Relaxed crystal structures

Ca3Pd4Si4 (I4/mmm), relaxed in r2SCAN:
{"group": "I4/mmm", "cell": {"a": 4.221, "c": 23.479}, "sites": [["Ca", "2a", 0, 0, 0], ["Ca", "4e", 0, 0, 0.2994], ["Pd", "8g", 0, 0.5, 0.104], ["Si", "4e", 0, 0, 0.1606], ["Si", "4e", 0, 0, 0.4492]]}

CaMg2PdSi (I4/mmm), relaxed in r2SCAN:
{"group": "I4/mmm", "cell": {"a": 4.331, "c": 21.668}, "sites": [["Ca", "4e", 0, 0, 0.3036], ["Mg", "8g", 0, 0.5, 0.0772], ["Pd", "2a", 0, 0, 0], ["Pd", "2b", 0, 0, 0.5], ["Si", "4e", 0, 0, 0.1581]]}

AcMg2PdSi (I4/mmm), relaxed in r2SCAN:
{"group": "I4/mmm", "cell": {"a": 4.413, "c": 22.866}, "sites": [["Ac", "4e", 0, 0, 0.309], ["Mg", "8g", 0, 0.5, 0.0708], ["Pd", "2a", 0, 0, 0], ["Pd", "2b", 0, 0, 0.5], ["Si", "4e", 0, 0, 0.1547]]}

LaMg2PdSi (I4/mmm), relaxed in r2SCAN:
{"group": "I4/mmm", "cell": {"a": 4.334, "c": 22.437}, "sites": [["La", "4e", 0, 0, 0.3064], ["Mg", "8g", 0, 0.5, 0.0742], ["Pd", "2a", 0, 0, 0], ["Pd", "2b", 0, 0, 0.5], ["Si", "4e", 0, 0, 0.1598]]}
